Relaxed surfaces of Sr2MgSi2O7 (P-421m)

Miller indices refer to the conventional cell with roughly a = 8.0 Å, c = 5.1 Å. A slab's termination, or an adsorbate's site, needn't be the most stable one. Unless it was free, the lattice is the bulk crystal's, which may come from another functional.

A (101) slab (6 Mg, 42 O, 12 Si and 12 Sr atoms), relaxed in r2SCAN+rVV10 with the first 34 atoms held:
72
Lattice="7.9874 0 0 0 9.4993 0 0 0 29.6309" pbc="T T F"
Si 2.883 4.476 11.931
O 6.868 2.437 12.023
O 3.361 2.925 12.053
O 5.113 7.219 12.073
Sr 6.67 9.23 12.32
Sr 2.676 8.044 12.988
O 1.119 0.556 13.235
O 7.354 4.849 13.254
O 2.875 5.337 13.284
Si 6.877 3.299 13.376
O 4.627 0.381 13.691
Mg 3.994 2.208 13.735
O 5.507 3.296 14.254
O 0 2.662 14.44
Sr 5.311 5.828 14.414
Si 1.111 1.431 14.579
O 6.475 8.326 14.691
O 2.481 2.231 14.94
Si 5.105 9.127 15.052
Sr 1.317 4.729 15.217
O 3.994 7.895 15.191
O 1.513 7.262 15.377
O 0.633 0.677 15.94
Mg 0 8.349 15.896
O 6.868 5.22 16.347
Si 2.883 7.259 16.255
O 5.113 0.503 16.396
O 3.361 5.708 16.377
Sr 6.67 2.514 16.643
Sr 2.676 1.328 17.311
O 1.119 3.339 17.558
O 7.354 7.632 17.578
O 2.875 8.12 17.608
Si 6.877 6.082 17.7
O 6.472 9.184 7.817
Sr 6.881 6.913 8.12
O 7.308 2.136 9.001
O 1.01 7.261 8.956
Si 6.744 0.635 9.059
O 4.789 7.159 9.378
Mg 4.073 8.876 9.594
O 5.367 0.695 10.01
O 7.834 9.37 10.121
Si 1.043 8.198 10.223
Sr 5.454 3.137 10.264
O 6.488 5.521 10.36
O 2.401 9.087 10.48
Si 5.104 6.321 10.726
Sr 1.152 1.973 10.934
O 3.991 5.115 10.869
O 1.457 4.385 11.178
Mg 0.044 5.611 11.562
O 0.659 7.466 11.64
O 4.652 3.092 17.991
Mg 4.038 4.947 18.069
O 5.451 6.172 18.453
Sr 5.146 8.584 18.696
O 7.985 5.442 18.762
Si 1.111 4.236 18.905
O 6.395 1.47 19.151
O 2.494 5.037 19.271
Si 5.037 2.36 19.408
Sr 1.461 7.42 19.367
O 3.84 1.187 19.51
O 1.374 0.364 19.621
Mg 0.08 1.681 20.037
O 0.795 3.399 20.253
Si 2.75 0.423 20.572
O 3.314 8.421 20.63
O 5.004 3.296 20.675
Sr 2.887 3.644 21.511
O 2.478 1.373 21.813

A (001) slab (4 Mg, 28 O, 8 Si and 8 Sr atoms), relaxed in r2SCAN+rVV10:
48
Lattice="7.9874 0 0 0 7.9874 0 0 0 25.6036" pbc="T T F"
Sr 2.75 1.244 8.123
Sr 5.237 6.744 8.123
O 5.037 1.043 8.923
O 2.951 6.945 8.923
O 0.733 1.465 9.245
O 2.529 3.26 9.245
O 5.459 4.727 9.245
O 7.254 6.522 9.245
O 0 3.994 9.363
Si 1.077 2.917 9.927
Si 6.91 5.071 9.927
Mg 0 0 10.243
Mg 3.994 3.994 10.243
Si 5.112 1.118 10.535
Si 2.876 6.87 10.535
O 3.994 0 11.088
O 6.479 0.644 11.253
O 4.637 2.485 11.253
O 3.35 5.502 11.253
O 1.508 7.344 11.253
O 1.101 2.893 11.543
O 6.887 5.095 11.543
Sr 6.676 2.682 12.75
Sr 1.311 5.305 12.75
Sr 2.682 1.311 12.854
Sr 5.305 6.676 12.854
O 5.095 1.101 14.06
O 2.893 6.887 14.06
O 0.644 1.508 14.35
O 2.485 3.35 14.35
O 5.502 4.637 14.35
O 7.344 6.479 14.35
O 0 3.994 14.516
Si 1.118 2.876 15.068
Si 6.87 5.112 15.068
Mg 0 0 15.36
Mg 3.994 3.994 15.36
Si 5.071 1.077 15.677
Si 2.917 6.91 15.677
O 3.994 0 16.241
O 6.522 0.733 16.359
O 4.727 2.529 16.359
O 3.26 5.459 16.359
O 1.465 7.254 16.359
O 1.043 2.951 16.681
O 6.945 5.037 16.681
Sr 6.744 2.75 17.481
Sr 1.244 5.237 17.481

A (102) slab (10 Mg, 70 O, 20 Si and 20 Sr atoms), relaxed in r2SCAN+rVV10 with the first 66 atoms held:
120
Lattice="7.9874 0 0 0 16.7819 0 0 0 30.4238" pbc="T T F"
Si 6.877 8.098 12.088
O 6.475 3.439 12.206
Mg 3.994 6.952 12.153
O 7.354 9.628 12.369
O 2.875 10.092 12.524
O 1.513 2.234 12.594
O 3.994 2.894 12.578
Sr 6.67 14.102 12.594
Si 5.105 4.12 12.761
Si 1.111 5.983 12.768
O 5.507 7.869 12.935
Sr 2.676 12.783 12.935
O 6.868 0.011 13.006
O 0 7.209 12.951
O 3.361 0.475 13.16
O 2.481 6.664 13.323
Si 2.883 2.005 13.442
Mg 0 3.151 13.376
Sr 5.311 10.275 13.742
O 1.119 14.663 13.691
O 0.633 4.905 13.889
O 4.627 14.377 14.087
Sr 1.317 9.006 14.234
O 5.113 4.619 14.285
Si 6.877 0.495 14.535
Mg 3.994 16.131 14.6
O 6.475 12.618 14.653
O 7.354 2.025 14.816
O 2.875 2.488 14.971
Sr 6.67 6.498 15.042
O 1.513 11.412 15.041
O 3.994 12.072 15.026
Si 5.105 13.298 15.208
Si 1.111 15.162 15.216
O 5.507 0.266 15.383
Sr 2.676 5.18 15.382
O 0 16.388 15.398
O 6.868 9.19 15.453
O 3.361 9.654 15.607
Mg 0 12.329 15.824
O 2.481 15.843 15.77
Si 2.883 11.183 15.889
O 1.119 7.06 16.139
Sr 5.311 2.672 16.189
O 0.633 14.084 16.337
O 4.627 6.773 16.534
Sr 1.317 1.403 16.682
O 5.113 13.797 16.732
Mg 3.994 8.528 17.047
Si 6.877 9.674 16.982
O 6.475 5.014 17.101
O 7.354 11.203 17.264
O 2.875 11.667 17.418
O 1.513 3.809 17.488
O 3.994 4.469 17.473
Sr 6.67 15.677 17.489
Si 5.105 5.695 17.655
Si 1.111 7.559 17.663
O 0 8.785 17.845
O 5.507 9.445 17.83
Sr 2.676 14.359 17.829
O 6.868 1.587 17.9
O 3.361 2.05 18.055
O 2.481 8.239 18.218
Si 2.883 3.58 18.336
Mg 0 4.726 18.271
Sr 6.905 13.025 7.932
O 6.668 15.325 8.178
O 4.678 12.806 8.943
O 1.028 13.072 8.894
Sr 1.236 7.555 9.711
Si 6.783 15.858 9.658
O 6.586 11.291 9.767
O 7.295 0.557 10.056
Si 5.079 11.74 10.107
O 1.506 9.798 10.219
O 4.116 10.434 10.173
Mg 4.149 14.2 10.157
Si 1.046 13.668 10.348
Sr 6.811 5.085 10.46
O 7.85 14.852 10.535
O 5.38 15.618 10.531
O 6.945 7.512 10.585
O 3.246 8.035 10.769
Mg 0.052 10.849 10.921
O 2.391 14.457 10.862
Si 2.948 9.636 10.97
O 1.047 5.562 11.215
Sr 5.392 1.068 11.491
O 0.643 12.608 11.544
O 4.884 12.603 11.513
O 4.801 5.267 11.655
Sr 1.161 16.635 11.809
Sr 5.155 11.825 18.614
O 0.807 6.411 18.769
Sr 1.398 10.611 18.932
O 0.89 15.857 18.91
O 4.637 15.853 18.88
O 5.041 6.117 19.209
Mg 4.046 0.829 19.502
Si 6.942 2.043 19.454
O 6.384 14.003 19.562
O 7.239 3.644 19.655
O 2.952 4.166 19.839
O 1.386 12.842 19.892
O 3.856 13.608 19.889
Sr 2.817 6.593 19.964
Si 5.039 14.792 20.076
O 5.5 1.881 20.204
O 0.122 1.245 20.25
Mg 0.156 14.261 20.266
Si 1.085 16.721 20.317
O 3.301 11.121 20.368
O 2.592 0.388 20.657
Sr 5.229 4.123 20.713
Si 2.789 12.602 20.765
O 5.022 15.388 21.53
O 0.685 15.655 21.481
O 2.674 13.136 22.246
Sr 2.911 15.436 22.492

A (201) slab (8 Mg, 56 O, 16 Si and 16 Sr atoms), relaxed in r2SCAN+rVV10 with the first 48 atoms held:
96
Lattice="7.9874 0 0 0 13.0211 0 0 0 30.0391" pbc="T T F"
O 2.875 12.534 11.979
O 7.354 12.064 12.112
O 6.475 2.8 12.313
Si 5.105 3.675 12.388
Si 6.877 10.642 12.743
Sr 5.311 0.352 12.881
O 3.994 2.56 12.928
O 0.633 4.96 12.877
Sr 6.67 6.925 12.93
O 1.513 2.023 13.313
Mg 0 3.222 13.442
O 5.113 4.947 13.365
Mg 3.994 9.732 13.442
O 1.119 8.008 13.52
O 5.507 10.931 13.572
Sr 2.676 6.029 13.955
O 4.627 7.994 14.008
O 0 10.394 13.957
Sr 1.317 12.602 14.004
Si 2.883 2.312 14.142
Si 1.111 9.279 14.497
O 2.481 10.154 14.572
O 3.361 0.89 14.773
O 6.868 0.42 14.906
O 2.875 3.574 15.133
O 7.354 3.104 15.267
O 6.475 6.861 15.467
Si 5.105 7.736 15.542
Si 6.877 1.682 15.897
Sr 5.311 4.412 16.035
O 0.633 9.021 16.031
O 3.994 6.62 16.082
Sr 6.67 10.986 16.084
O 1.513 6.084 16.467
O 5.113 9.007 16.519
Mg 3.994 0.772 16.597
Mg 0 7.282 16.597
O 5.507 1.97 16.726
O 1.119 12.068 16.674
O 0 1.434 17.111
Sr 2.676 10.089 17.109
Sr 1.317 3.642 17.158
O 4.627 12.055 17.162
Si 2.883 6.373 17.297
Si 1.111 0.319 17.651
O 2.481 1.194 17.726
O 3.361 4.951 17.927
O 6.868 4.481 18.06
O 5.114 1.019 8.138
O 5.825 5.388 8.976
O 7.189 7.949 9.066
O 6.34 11.838 9.245
Si 5.129 12.96 9.299
Sr 6.291 2.897 9.505
O 3.836 11.866 9.57
Si 6.532 6.635 9.707
Sr 5.408 9.535 9.747
Mg 4.125 5.659 10.295
O 1.498 10.885 10.252
Mg 7.85 11.768 10.311
O 0.971 3.658 10.491
O 5.152 0.887 10.631
O 5.307 7.156 10.721
O 7.735 6.102 10.766
Sr 1.158 8.44 10.798
Sr 2.76 1.93 10.882
O 4.487 3.879 10.893
Si 2.935 11.35 10.869
O 2.322 6.005 11.065
Si 0.971 5.067 11.26
O 3.559 9.942 11.464
O 6.962 9.448 11.681
O 2.968 7.567 18.359
O 7.553 7.073 18.575
Si 4.965 11.948 18.779
O 6.316 11.01 18.974
O 0.494 0.114 19.146
Sr 6.754 2.064 19.157
Si 6.928 5.665 19.17
Sr 5.152 8.575 19.241
O 1.313 9.859 19.318
O 3.741 10.913 19.273
O 1.158 3.107 19.408
O 4.965 0.336 19.548
Mg 3.856 5.247 19.728
Mg 0.131 11.356 19.744
O 5.492 6.13 19.787
Sr 1.414 7.479 20.292
Si 2.539 10.38 20.332
Sr 2.298 1.097 20.534
O 7.83 5.148 20.469
Si 1.135 4.055 20.74
O 2.346 5.177 20.794
O 3.196 9.066 20.973
O 1.831 11.627 21.063
O 1.12 2.975 21.901

A (100) slab (4 Mg, 28 O, 8 Si and 8 Sr atoms), relaxed in r2SCAN+rVV10:
48
Lattice="5.1417 0 0 0 7.9874 0 0 0 32.3428" pbc="T T F"
O 0.353 0.018 7.871
Sr 2.395 7.128 8.66
Si 5.081 1.066 9.013
O 0.597 2.536 9.088
O 3.502 1.074 9.333
Mg 0.136 3.904 10.244
O 0.682 0.283 10.384
O 0.944 5.628 10.501
Si 0.222 6.922 11.223
O 3.764 6.803 11.297
Sr 2.637 1.238 11.557
O 4.129 3.402 11.7
O 0.965 7.17 12.66
Sr 2.539 5.298 12.826
O 1.329 2.938 12.987
Si 4.868 2.894 13.061
O 4.183 1.5 13.535
O 4.306 3.972 14.194
Mg 0.008 7.928 14.163
O 4.1 6.451 14.837
O 1.304 5.092 15.328
Si 4.844 5.083 15.312
Sr 2.542 2.669 15.501
O 1.044 0.604 15.665
O 4.098 4.598 16.678
Sr 2.6 6.663 16.842
Si 0.298 1.089 17.031
O 3.837 1.099 17.015
O 1.042 2.457 17.506
O 0.835 7.966 18.148
Mg 5.133 3.934 18.179
O 0.959 5.494 18.808
Si 0.274 6.888 19.282
O 3.813 6.932 19.355
Sr 2.603 1.305 19.516
O 4.176 3.176 19.682
O 1.013 7.396 20.642
Sr 2.505 5.231 20.785
O 1.377 2.809 21.046
Si 4.919 2.928 21.12
O 4.197 1.635 21.842
O 4.459 4.277 21.959
Mg 5.006 7.898 22.099
O 1.64 5.068 23.01
Si 0.06 5.06 23.33
O 4.545 6.53 23.255
Sr 2.747 3.134 23.683
O 4.789 4.012 24.472

A (101) slab (10 Mg, 70 O, 20 Si and 20 Sr atoms), relaxed in r2SCAN+rVV10 with the first 48 atoms held:
120
Lattice="7.9874 0 0 0 9.4993 0 0 0 38.2777" pbc="T T F"
O 2.481 2.231 14.94
Si 5.105 9.127 15.052
Sr 1.317 4.729 15.217
O 3.994 7.895 15.191
O 1.513 7.262 15.377
O 0.633 0.677 15.94
Mg 0 8.349 15.896
O 6.868 5.22 16.347
Si 2.883 7.259 16.255
O 5.113 0.503 16.396
O 3.361 5.708 16.377
Sr 6.67 2.514 16.643
Sr 2.676 1.328 17.311
O 1.119 3.339 17.558
O 7.354 7.632 17.578
O 2.875 8.12 17.608
Si 6.877 6.082 17.7
O 4.627 3.164 18.014
Mg 3.994 4.991 18.058
O 5.507 6.079 18.578
Sr 5.311 8.612 18.738
O 0 5.445 18.763
Si 1.111 4.214 18.902
O 6.475 1.61 19.015
O 2.481 5.014 19.263
Si 5.105 2.411 19.375
O 3.994 1.179 19.515
Sr 1.317 7.512 19.54
O 1.513 0.546 19.7
Mg 0 1.633 20.22
O 0.633 3.46 20.263
Si 2.883 0.543 20.578
O 5.113 3.286 20.72
O 6.868 8.004 20.67
O 3.361 8.491 20.7
Sr 6.67 5.297 20.966
Sr 2.676 4.111 21.635
O 7.354 0.916 21.901
O 2.875 1.404 21.931
O 1.119 6.122 21.882
Si 6.877 8.865 22.023
O 4.627 5.947 22.338
Mg 3.994 7.774 22.381
O 5.507 8.862 22.901
Sr 5.311 1.895 23.061
O 0 8.228 23.086
Si 1.111 6.997 23.226
O 6.475 4.393 23.338
O 6.718 9.214 7.751
Sr 6.91 6.936 7.98
Si 6.81 0.613 9.047
O 7.375 2.12 9.087
O 0.926 7.095 9.11
O 4.742 7.057 9.084
O 5.39 0.642 9.922
Mg 4.148 8.701 9.911
O 7.836 9.329 10.166
Sr 5.48 3.081 10.289
O 6.42 5.504 10.329
Si 0.996 8.123 10.3
Si 5.008 6.296 10.487
O 2.37 8.982 10.556
O 3.906 5.105 10.746
Sr 1.158 1.912 10.942
O 1.413 4.323 11.288
Mg 7.979 5.588 11.501
O 4.878 7.454 11.637
O 0.581 7.438 11.742
Si 2.898 4.445 11.89
O 3.458 2.898 11.969
O 6.857 2.364 12.131
Sr 6.648 9.208 12.336
Sr 2.632 8.035 12.988
O 1.1 0.583 13.239
O 7.244 4.865 13.211
O 3.002 5.296 13.267
Si 6.858 3.305 13.428
O 4.614 0.372 13.694
Mg 3.986 2.207 13.709
O 5.5 3.262 14.326
O 0.018 2.71 14.475
Sr 5.27 5.781 14.466
Si 1.105 1.447 14.586
O 6.464 8.306 14.69
O 2.471 7.817 23.588
Si 5.099 5.177 23.691
Sr 1.277 0.843 23.812
O 4.012 3.914 23.802
O 1.507 3.362 23.952
Mg 7.98 4.417 24.569
O 0.62 6.253 24.584
Si 2.865 3.32 24.849
O 6.996 1.329 25.011
O 5.094 6.041 25.039
O 3.25 1.759 25.067
Sr 6.626 8.089 25.289
Sr 2.654 6.915 25.942
O 2.863 4.26 26.147
O 7.451 3.726 26.309
Si 6.892 2.179 26.388
O 4.574 8.686 26.536
O 0.884 8.67 26.64
Mg 3.985 1.036 26.776
O 5.406 2.301 26.989
Sr 5.152 4.712 27.336
O 7.899 1.519 27.531
O 6.364 7.142 27.722
Si 1.014 0.328 27.791
O 2.426 1.12 27.949
Sr 1.486 3.543 27.988
Si 4.99 8 27.978
O 3.842 6.795 28.112
O 1.396 5.982 28.356
Mg 0.155 7.422 28.367
O 3.381 4.504 29.191
Si 2.816 6.011 29.231
O 4.92 9.028 29.168
O 0.748 9.066 29.194
Sr 2.916 9.188 30.298
O 2.724 6.91 30.527

A (001) slab (6 Mg, 42 O, 12 Si and 12 Sr atoms), relaxed in r2SCAN+rVV10 with the first 28 atoms held:
72
Lattice="7.9874 0 0 0 7.9874 0 0 0 30.7454" pbc="T T F"
Sr 2.676 1.317 12.842
Sr 6.67 2.676 12.762
Sr 1.317 5.311 12.762
Sr 5.311 6.67 12.842
O 5.113 1.119 14.058
O 2.875 6.868 14.058
O 0.633 1.513 14.347
O 2.481 3.361 14.347
O 5.507 4.627 14.347
O 7.354 6.475 14.347
O 0 3.994 14.534
Si 1.111 2.883 15.084
Si 6.877 5.105 15.084
Mg 0 0 15.373
Mg 3.994 3.994 15.373
Si 5.105 1.111 15.662
Si 2.883 6.877 15.662
O 3.994 0 16.211
O 6.475 0.633 16.398
O 4.627 2.481 16.398
O 3.361 5.507 16.398
O 1.513 7.354 16.398
O 1.119 2.875 16.687
O 6.868 5.113 16.687
Sr 6.67 2.676 17.904
Sr 1.317 5.311 17.904
Sr 2.676 1.317 17.983
Sr 5.311 6.67 17.983
Sr 2.75 1.244 8.121
Sr 5.238 6.744 8.121
O 5.036 1.043 8.923
O 2.951 6.945 8.923
O 0.733 1.465 9.243
O 2.529 3.261 9.243
O 5.458 4.727 9.243
O 7.254 6.523 9.243
O 0 3.994 9.36
Si 1.077 2.917 9.924
Si 6.911 5.07 9.924
Mg 0 0 10.244
Mg 3.994 3.994 10.244
Si 5.112 1.118 10.535
Si 2.876 6.87 10.535
O 3.994 0 11.09
O 6.477 0.641 11.254
O 4.634 2.483 11.254
O 3.353 5.504 11.254
O 1.51 7.347 11.254
O 1.102 2.891 11.54
O 6.885 5.096 11.54
O 5.096 1.102 19.205
O 2.891 6.885 19.205
O 0.641 1.51 19.491
O 2.483 3.353 19.491
O 5.504 4.634 19.491
O 7.347 6.477 19.491
O 0 3.994 19.655
Si 1.118 2.876 20.21
Si 6.87 5.112 20.21
Mg 0 0 20.501
Mg 3.994 3.994 20.501
Si 5.07 1.077 20.821
Si 2.917 6.911 20.821
O 3.994 0 21.386
O 6.523 0.733 21.503
O 4.727 2.529 21.503
O 3.261 5.458 21.503
O 1.465 7.254 21.503
O 1.043 2.951 21.823
O 6.945 5.036 21.823
Sr 6.744 2.75 22.624
Sr 1.244 5.238 22.624

A (201) slab (12 Mg, 84 O, 24 Si and 24 Sr atoms), relaxed in r2SCAN+rVV10 with the first 48 atoms held:
144
Lattice="7.9874 0 0 0 13.0211 0 0 0 36.3472" pbc="T T F"
O 2.875 3.574 15.133
O 7.354 3.104 15.267
O 6.475 6.861 15.467
Si 5.105 7.736 15.542
Si 6.877 1.682 15.897
Sr 5.311 4.412 16.035
O 0.633 9.021 16.031
O 3.994 6.62 16.082
Sr 6.67 10.986 16.084
O 1.513 6.084 16.467
O 5.113 9.007 16.519
Mg 3.994 0.772 16.597
Mg 0 7.282 16.597
O 5.507 1.97 16.726
O 1.119 12.068 16.674
O 0 1.434 17.111
Sr 2.676 10.089 17.109
Sr 1.317 3.642 17.158
O 4.627 12.055 17.162
Si 2.883 6.373 17.297
Si 1.111 0.319 17.651
O 2.481 1.194 17.726
O 3.361 4.951 17.927
O 6.868 4.481 18.06
O 2.875 7.634 18.287
O 7.354 7.164 18.421
O 6.475 10.921 18.621
Si 5.105 11.796 18.696
Si 6.877 5.742 19.051
O 0.633 0.06 19.185
Sr 6.67 2.026 19.238
Sr 5.311 8.473 19.19
O 3.994 10.681 19.236
O 1.513 10.145 19.621
O 5.113 0.047 19.673
O 1.119 3.108 19.828
Mg 3.994 4.833 19.751
Mg 0 11.343 19.751
O 5.507 6.031 19.88
Sr 2.676 1.129 20.263
O 4.627 3.095 20.316
O 0 5.495 20.265
Sr 1.317 7.703 20.312
Si 2.883 10.434 20.451
Si 1.111 4.379 20.805
O 2.481 5.254 20.88
O 3.361 9.011 21.081
O 6.868 8.541 21.214
O 5.167 1.105 8.289
O 5.766 5.393 9.017
O 7.145 7.942 9.056
O 6.32 11.873 9.364
Si 5.126 12.999 9.408
O 3.796 11.931 9.525
Sr 6.297 2.917 9.597
Si 6.497 6.641 9.728
Sr 5.396 9.573 9.691
O 1.463 10.839 10.104
Mg 4.119 5.651 10.284
O 0.959 3.656 10.429
Mg 7.797 11.635 10.465
Sr 1.123 8.439 10.718
O 5.087 0.856 10.786
O 7.708 6.088 10.758
O 5.304 7.168 10.772
Si 2.856 11.353 10.76
Sr 2.733 1.892 10.898
O 2.303 6.049 10.921
O 4.374 3.864 10.957
Si 0.993 5.077 11.168
O 3.526 9.958 11.353
O 7.043 9.725 11.538
O 2.663 12.508 11.88
O 6.482 2.97 12.269
O 7.411 12.196 12.279
Si 5.047 3.667 12.427
O 0.754 4.967 12.797
Si 6.901 10.737 12.784
Sr 5.268 0.316 13.046
O 4.047 2.497 13.041
Sr 6.647 6.82 12.965
O 1.525 2.019 13.309
Mg 3.962 9.693 13.27
Mg 0.027 3.249 13.394
O 5.005 4.967 13.377
O 1.08 7.999 13.464
O 5.485 10.873 13.54
Sr 2.676 6.021 13.898
O 4.631 8 14.001
O 7.951 10.355 13.989
Sr 1.312 12.586 13.994
Si 2.869 2.292 14.18
Si 1.103 9.251 14.481
O 2.483 10.106 14.489
O 3.3 0.858 14.816
O 6.874 0.392 14.953
O 2.881 11.723 21.395
O 7.294 11.257 21.531
O 6.477 2.01 21.858
Si 5.097 2.864 21.866
Si 6.862 9.823 22.167
O 0.637 4.115 22.346
O 3.958 1.76 22.359
Sr 6.67 6.094 22.449
Sr 5.305 12.55 22.353
O 1.491 1.242 22.807
O 5.074 4.116 22.883
O 1.011 7.148 22.97
Mg 4.021 8.866 22.953
O 5.519 10.096 23.039
Mg 7.955 2.422 23.077
O 0.053 9.618 23.306
Sr 1.275 11.799 23.301
Sr 2.654 5.296 23.382
Si 2.907 1.378 23.563
O 4.748 7.148 23.55
Si 1.053 8.448 23.92
O 2.488 9.146 24.078
O 3.417 12.94 24.069
O 6.656 12.628 24.467
O 3.049 2.39 24.81
O 7.52 2.157 24.994
Si 4.987 7.038 25.179
O 6.296 6.066 25.426
O 0.381 8.251 25.391
Sr 6.726 10.223 25.449
Si 6.85 0.762 25.587
Sr 5.117 3.676 25.629
O 1.31 4.947 25.575
O 3.714 6.027 25.589
O 1.093 11.259 25.561
Mg 3.803 0.48 25.882
O 4.953 8.459 25.918
Mg 0.125 6.464 26.063
O 5.456 1.276 26.244
Si 2.503 5.474 26.619
Sr 1.403 2.542 26.656
Sr 2.304 9.198 26.75
O 7.79 0.184 26.822
Si 1.132 12.137 26.94
O 2.326 0.243 26.983
O 3.151 4.174 27.291
O 1.772 6.723 27.33
O 1.173 11.01 28.058
